Relaxed structures: Fm-3m Pt(111) on Pm-3m ScPt(111)

3 cells of Pt(111) on 1 of ScPt(111), with [11-2] along [10-1]; the film is strained by −3.7% and −3.7% in the plane and +5.0% along its normal. The learned potential PET-MAD placed the film on the substrate, for up to three pairs of terminations. DFT then relaxed up to 6 Å on each side of the interface, with the rest of the substrate held and the rest of the film rigid, and the same atoms of each slab alone.

The interface (25 Pt and 7 Sc atoms), relaxed in r2SCAN+rVV10:
32
Lattice="4.6415 0 0 -2.3208 4.0197 0 0 0 40.32" pbc="T T F"
Pt 2.318 1.334 7.191
Sc 2.316 4.014 7.647
Pt -0.006 2.675 8.843
Sc 2.316 1.336 9.68
Pt 2.316 4.019 10.546
Sc -0.002 2.678 11.56
Pt 2.321 1.34 12.485
Sc 0 0 13.433
Pt -0.018 2.687 14.386
Sc 2.321 1.336 15.304
Pt -2.31 4.009 16.283
Sc 0.007 2.668 17.28
Pt 2.291 1.35 17.949
Sc 2.323 4.006 19.097
Pt 0.483 2.399 20.453
Pt 2.8 1.066 20.733
Pt -1.721 3.691 21.479
Pt -0.062 1.038 23.615
Pt 2.257 2.317 23.618
Pt -0.016 3.689 23.558
Pt 1.603 1.065 25.989
Pt -0.72 2.409 25.979
Pt 1.599 3.745 25.99
Pt 3.225 1.133 28.353
Pt 0.905 2.473 28.353
Pt -1.416 3.813 28.353
Pt 0.129 1.127 30.726
Pt 2.45 2.467 30.726
Pt 0.129 3.807 30.726
Pt 1.673 1.128 33.146
Pt -0.648 2.468 33.146
Pt 1.673 3.808 33.146

The slab of Pm-3m ScPt(111) alone (7 Pt and 7 Sc atoms), relaxed in r2SCAN+rVV10:
14
Lattice="4.6415 0 0 -2.3208 4.0197 0 0 0 25.6" pbc="T T F"
Pt 2.318 1.334 6.917
Sc 2.316 4.014 7.372
Pt -0.006 2.675 8.569
Sc 2.316 1.336 9.406
Pt 2.316 4.019 10.271
Sc -0.002 2.678 11.286
Pt 2.321 1.34 12.211
Sc 0 0 13.159
Pt -0.031 2.698 14.144
Sc 2.3 1.351 15.04
Pt 4.61 0.016 16.053
Sc -0.042 2.702 16.953
Pt 2.268 1.368 17.786
Sc 4.584 0.031 18.728

The strained slab of Fm-3m Pt(111) alone (18 Pt atoms), relaxed in r2SCAN+rVV10:
18
Lattice="4.6415 0 0 -2.3208 4.0197 0 0 0 25.6" pbc="T T F"
Pt 1.77 0.922 6.839
Pt -0.551 2.261 6.839
Pt 1.77 3.601 6.839
Pt 3.104 1.296 9.25
Pt 0.784 2.636 9.25
Pt -1.537 3.976 9.25
Pt 2.002 0.545 11.629
Pt -0.319 1.885 11.629
Pt 2.002 3.225 11.629
Pt 3.245 1.074 14.017
Pt 0.925 2.414 14.017
Pt -1.396 3.754 14.017
Pt 0.149 1.068 16.389
Pt 2.47 2.408 16.389
Pt 0.149 3.748 16.389
Pt 1.693 1.069 18.81
Pt -0.628 2.409 18.81
Pt 1.693 3.749 18.81

The interface (25 Pt and 7 Sc atoms), relaxed in r2SCAN+rVV10:
32
Lattice="4.6415 0 0 -2.3208 4.0197 0 0 0 40.32" pbc="T T F"
Sc 0.002 2.678 7.222
Pt 2.32 1.336 8.136
Sc -2.318 4.017 8.971
Pt 0.002 2.677 9.91
Sc 2.323 1.338 10.894
Pt 0 0 11.776
Sc 0 2.68 12.741
Pt 2.321 1.34 13.688
Sc -0.001 0.002 14.645
Pt 0.004 2.681 15.582
Sc 2.32 1.342 16.467
Pt 2.32 4.018 17.352
Sc -0.001 2.67 18.738
Pt 2.314 1.325 18.987
Pt -0.755 1.327 21.155
Pt 1.54 2.687 21.16
Pt -0.788 3.996 21.16
Pt 0.781 1.332 23.569
Pt -1.532 2.674 23.569
Pt 0.787 4.005 23.569
Pt 0.082 0.067 25.941
Pt 2.402 1.407 25.932
Pt 0.083 2.746 25.959
Pt 1.699 0.165 28.313
Pt -0.622 1.505 28.313
Pt 1.699 2.845 28.313
Pt 3.244 0.16 30.686
Pt 0.924 1.5 30.686
Pt -1.397 2.84 30.686
Pt 0.146 0.161 33.106
Pt 2.467 1.501 33.106
Pt 0.146 2.841 33.106

The slab of Pm-3m ScPt(111) alone (7 Pt and 7 Sc atoms), relaxed in r2SCAN+rVV10:
14
Lattice="4.6415 0 0 -2.3208 4.0197 0 0 0 25.6" pbc="T T F"
Sc 0.002 2.678 6.914
Pt 2.32 1.336 7.827
Sc -2.318 4.017 8.663
Pt 0.002 2.677 9.602
Sc 2.323 1.338 10.585
Pt 0 0 11.467
Sc 0 2.68 12.432
Pt 2.321 1.34 13.38
Sc -2.32 4.018 14.345
Pt 0.011 2.672 15.277
Sc 2.321 1.338 16.191
Pt 2.319 4.018 17.068
Sc -0.004 2.679 18.204
Pt 2.31 1.343 18.672
